Relaxed structures: P63/mmc Mg(10-11) on F-43m CdS(110)

8 cells of Mg(10-11) on 6 of CdS(110), with [10-1-2] along [001]; the film is strained by −0.7% and −1.1% in the plane and +0.7% along its normal. The learned potential PET-MAD placed the film on the substrate, for up to three pairs of terminations. DFT then relaxed up to 6 Å on each side of the interface, with the rest of the substrate held and the rest of the film rigid, and the same atoms of each slab alone.

The interface (Cd66Mg80S66), relaxed in r2SCAN+rVV10:
212
Lattice="0 11.7241 0 -12.4352 0 0 0 0 46.08" pbc="T T F"
S -10.355 1.59 6.57
S -6.21 1.59 6.57
S -2.065 1.59 6.57
S -10.355 7.452 6.57
S -6.21 7.452 6.57
S -2.065 7.452 6.57
Cd -12.429 0.443 7.219
Cd -8.283 0.443 7.219
Cd -4.138 0.443 7.219
Cd -12.429 6.305 7.219
Cd -8.283 6.305 7.219
Cd -4.138 6.305 7.219
Cd -10.358 2.964 8.667
Cd -6.213 2.964 8.667
Cd -2.067 2.964 8.667
Cd -10.358 8.827 8.667
Cd -6.213 8.827 8.667
Cd -2.067 8.827 8.667
S -12.43 4.418 8.836
S -8.285 4.418 8.836
S -4.14 4.418 8.836
S -12.43 10.28 8.836
S -8.285 10.28 8.836
S -4.14 10.28 8.836
S -10.359 1.511 10.808
S -6.214 1.511 10.808
S -2.069 1.511 10.808
S -10.359 7.373 10.808
S -6.214 7.373 10.808
S -2.069 7.373 10.808
Cd -12.432 0.048 10.902
Cd -8.287 0.048 10.902
Cd -4.142 0.048 10.902
Cd -12.432 5.91 10.902
Cd -8.287 5.91 10.902
Cd -4.142 5.91 10.902
Cd -10.363 2.931 12.912
Cd -6.218 2.931 12.912
Cd -2.072 2.931 12.912
S -8.29 4.396 12.912
S -4.145 4.396 12.912
S 0 4.396 12.912
Cd -10.363 8.793 12.912
Cd -6.218 8.793 12.912
Cd -2.072 8.793 12.912
S -8.29 10.258 12.912
S -4.145 10.258 12.912
S 0 10.258 12.912
Cd -8.29 0 14.985
Cd -4.145 0 14.985
Cd 0 0 14.985
S -10.363 1.466 14.985
S -6.218 1.466 14.985
S -2.072 1.466 14.985
Cd -8.29 5.862 14.985
Cd -4.145 5.862 14.985
Cd 0 5.862 14.985
S -10.363 7.327 14.985
S -6.218 7.327 14.985
S -2.072 7.327 14.985
Cd -10.363 2.931 17.057
Cd -6.218 2.931 17.057
Cd -2.072 2.931 17.057
S -8.29 4.396 17.057
S -4.145 4.396 17.057
S 0 4.396 17.057
Cd -10.363 8.793 17.057
Cd -6.218 8.793 17.057
Cd -2.072 8.793 17.057
S -8.29 10.258 17.057
S -4.145 10.258 17.057
S 0 10.258 17.057
Cd -8.29 0 19.13
Cd -4.145 0 19.13
Cd 0 0 19.13
S -10.363 1.466 19.13
S -6.218 1.466 19.13
S -2.072 1.466 19.13
Cd -8.29 5.862 19.13
Cd -4.145 5.862 19.13
Cd 0 5.862 19.13
S -10.363 7.327 19.13
S -6.218 7.327 19.13
S -2.072 7.327 19.13
Cd -10.363 2.931 21.202
Cd -6.218 2.931 21.202
Cd -2.072 2.931 21.202
S -8.29 4.396 21.202
S -4.145 4.396 21.202
S 0 4.396 21.202
Cd -10.363 8.793 21.202
Cd -6.218 8.793 21.202
Cd -2.072 8.793 21.202
S -8.29 10.258 21.202
S -4.145 10.258 21.202
S 0 10.258 21.202
Cd -8.317 0.034 23.239
Cd -4.13 0.032 23.241
Cd -0.006 0.047 23.221
Cd -8.315 5.905 23.22
Cd -4.134 5.906 23.219
S -6.224 7.319 23.243
S -10.376 1.497 23.309
S -6.223 1.45 23.252
S -2.072 1.496 23.309
Cd -0.007 5.857 23.274
S -10.384 7.338 23.293
S -2.064 7.339 23.294
S -8.314 4.385 25.226
S -4.15 4.384 25.223
S -0.008 10.191 25.192
Cd -6.232 2.919 25.306
S -0.014 4.368 25.338
Cd -6.227 8.78 25.294
S -4.149 10.249 25.275
S -8.303 10.251 25.273
Cd -10.368 2.889 25.438
Cd -2.096 2.888 25.438
Cd -10.348 8.734 25.414
Cd -2.103 8.733 25.416
S -6.238 7.343 27.409
S -6.24 1.648 27.51
Cd -8.198 5.488 27.479
Cd -4.295 5.471 27.48
Cd -0.021 11.174 27.482
Cd -8.145 11.208 27.591
Cd -4.32 11.207 27.593
S -10.029 1.743 27.72
S -2.45 1.743 27.719
Cd -0.025 5.36 27.652
S -10.463 7.572 27.699
S -1.991 7.578 27.706
Mg -7.925 2.826 28.989
Mg -4.559 2.818 28.998
Mg -0.01 8.58 29.084
Mg -6.234 8.993 29.286
Mg -9.375 9.061 29.423
Mg -3.089 9.062 29.429
Mg -10.95 3.25 29.46
Mg -1.536 3.252 29.461
Mg -10.823 0.12 29.729
Mg -1.655 0.126 29.728
Mg -6.243 5.765 29.756
Mg -9.447 5.898 29.942
Mg -3.036 5.902 29.937
Mg -7.748 11.553 30.282
Mg -4.73 11.55 30.283
Mg -0.024 5.724 30.371
Mg -0.023 1.834 31.838
Mg -6.241 1.932 31.847
Mg -7.789 7.704 31.821
Mg -4.69 7.704 31.821
Mg -9.34 1.859 31.904
Mg -3.142 1.859 31.905
Mg -10.898 7.746 31.945
Mg -1.582 7.744 31.948
Mg -0.024 10.43 32.166
Mg -7.768 4.565 32.262
Mg -4.715 4.566 32.26
Mg -10.82 4.506 32.395
Mg -1.663 4.507 32.395
Mg -6.241 10.317 32.442
Mg -9.443 10.408 32.363
Mg -3.039 10.408 32.365
Mg -10.904 0.542 34.345
Mg -7.795 0.542 34.345
Mg -4.687 0.542 34.345
Mg -1.578 0.542 34.345
Mg -9.35 6.404 34.345
Mg -6.241 6.404 34.345
Mg -3.132 6.404 34.345
Mg -0.023 6.404 34.345
Mg -9.35 3.265 34.75
Mg -6.241 3.265 34.75
Mg -3.132 3.265 34.75
Mg -0.023 3.265 34.75
Mg -10.904 9.127 34.75
Mg -7.795 9.127 34.75
Mg -4.687 9.127 34.75
Mg -1.578 9.127 34.75
Mg -10.903 5.105 36.777
Mg -7.794 5.105 36.777
Mg -4.685 5.105 36.777
Mg -1.577 5.105 36.777
Mg -9.349 10.967 36.777
Mg -6.24 10.967 36.777
Mg -3.131 10.967 36.777
Mg -0.022 10.967 36.777
Mg -10.901 1.973 37.188
Mg -7.792 1.973 37.188
Mg -4.683 1.973 37.188
Mg -1.574 1.973 37.188
Mg -9.346 7.835 37.188
Mg -6.238 7.835 37.188
Mg -3.129 7.835 37.188
Mg -0.02 7.835 37.188
Mg -9.346 3.808 39.251
Mg -6.237 3.808 39.251
Mg -3.129 3.808 39.251
Mg -0.02 3.808 39.251
Mg -10.9 9.671 39.251
Mg -7.792 9.671 39.251
Mg -4.683 9.671 39.251
Mg -1.574 9.671 39.251
Mg -9.345 0.651 39.589
Mg -6.237 0.651 39.589
Mg -3.128 0.651 39.589
Mg -0.019 0.651 39.589
Mg -10.9 6.513 39.589
Mg -7.791 6.513 39.589
Mg -4.682 6.513 39.589
Mg -1.574 6.513 39.589

The strained slab of P63/mmc Mg(10-11) alone (Mg80), relaxed in r2SCAN+rVV10:
80
Lattice="0 11.7241 0 -12.4352 0 0 0 0 24" pbc="T T F"
Mg -10.908 3.127 6.835
Mg -7.799 3.127 6.835
Mg -4.69 3.127 6.835
Mg -1.582 3.127 6.835
Mg -9.354 8.989 6.835
Mg -6.245 8.989 6.835
Mg -3.136 8.989 6.835
Mg -0.027 8.989 6.835
Mg -9.354 5.83 7.177
Mg -6.245 5.83 7.177
Mg -3.137 5.83 7.177
Mg -0.028 5.83 7.177
Mg -10.909 11.693 7.177
Mg -7.8 11.693 7.177
Mg -4.691 11.693 7.177
Mg -1.582 11.693 7.177
Mg -9.354 1.8 9.308
Mg -6.245 1.8 9.308
Mg -3.137 1.8 9.308
Mg -0.028 1.8 9.308
Mg -10.909 7.662 9.308
Mg -7.8 7.662 9.308
Mg -4.691 7.662 9.308
Mg -1.582 7.662 9.308
Mg -10.909 4.535 9.707
Mg -7.801 4.535 9.707
Mg -4.692 4.535 9.707
Mg -1.583 4.535 9.707
Mg -9.355 10.397 9.707
Mg -6.246 10.397 9.707
Mg -3.137 10.397 9.707
Mg -0.029 10.397 9.707
Mg -10.909 0.51 11.796
Mg -7.801 0.51 11.796
Mg -4.692 0.51 11.796
Mg -1.583 0.51 11.796
Mg -9.355 6.372 11.796
Mg -6.246 6.372 11.796
Mg -3.138 6.372 11.796
Mg -0.029 6.372 11.796
Mg -9.355 3.233 12.202
Mg -6.246 3.233 12.202
Mg -3.138 3.233 12.202
Mg -0.029 3.233 12.202
Mg -10.909 9.095 12.202
Mg -7.801 9.095 12.202
Mg -4.692 9.095 12.202
Mg -1.583 9.095 12.202
Mg -10.908 5.073 14.229
Mg -7.8 5.073 14.229
Mg -4.691 5.073 14.229
Mg -1.582 5.073 14.229
Mg -9.354 10.935 14.229
Mg -6.245 10.935 14.229
Mg -3.136 10.935 14.229
Mg -0.028 10.935 14.229
Mg -10.906 1.942 14.639
Mg -7.797 1.942 14.639
Mg -4.688 1.942 14.639
Mg -1.58 1.942 14.639
Mg -9.352 7.803 14.639
Mg -6.243 7.803 14.639
Mg -3.134 7.803 14.639
Mg -0.025 7.803 14.639
Mg -9.351 3.777 16.703
Mg -6.243 3.777 16.703
Mg -3.134 3.777 16.703
Mg -0.025 3.777 16.703
Mg -10.906 9.639 16.703
Mg -7.797 9.639 16.703
Mg -4.688 9.639 16.703
Mg -1.579 9.639 16.703
Mg -9.351 0.619 17.04
Mg -6.242 0.619 17.04
Mg -3.133 0.619 17.04
Mg -0.024 0.619 17.04
Mg -10.905 6.481 17.04
Mg -7.796 6.481 17.04
Mg -4.688 6.481 17.04
Mg -1.579 6.481 17.04
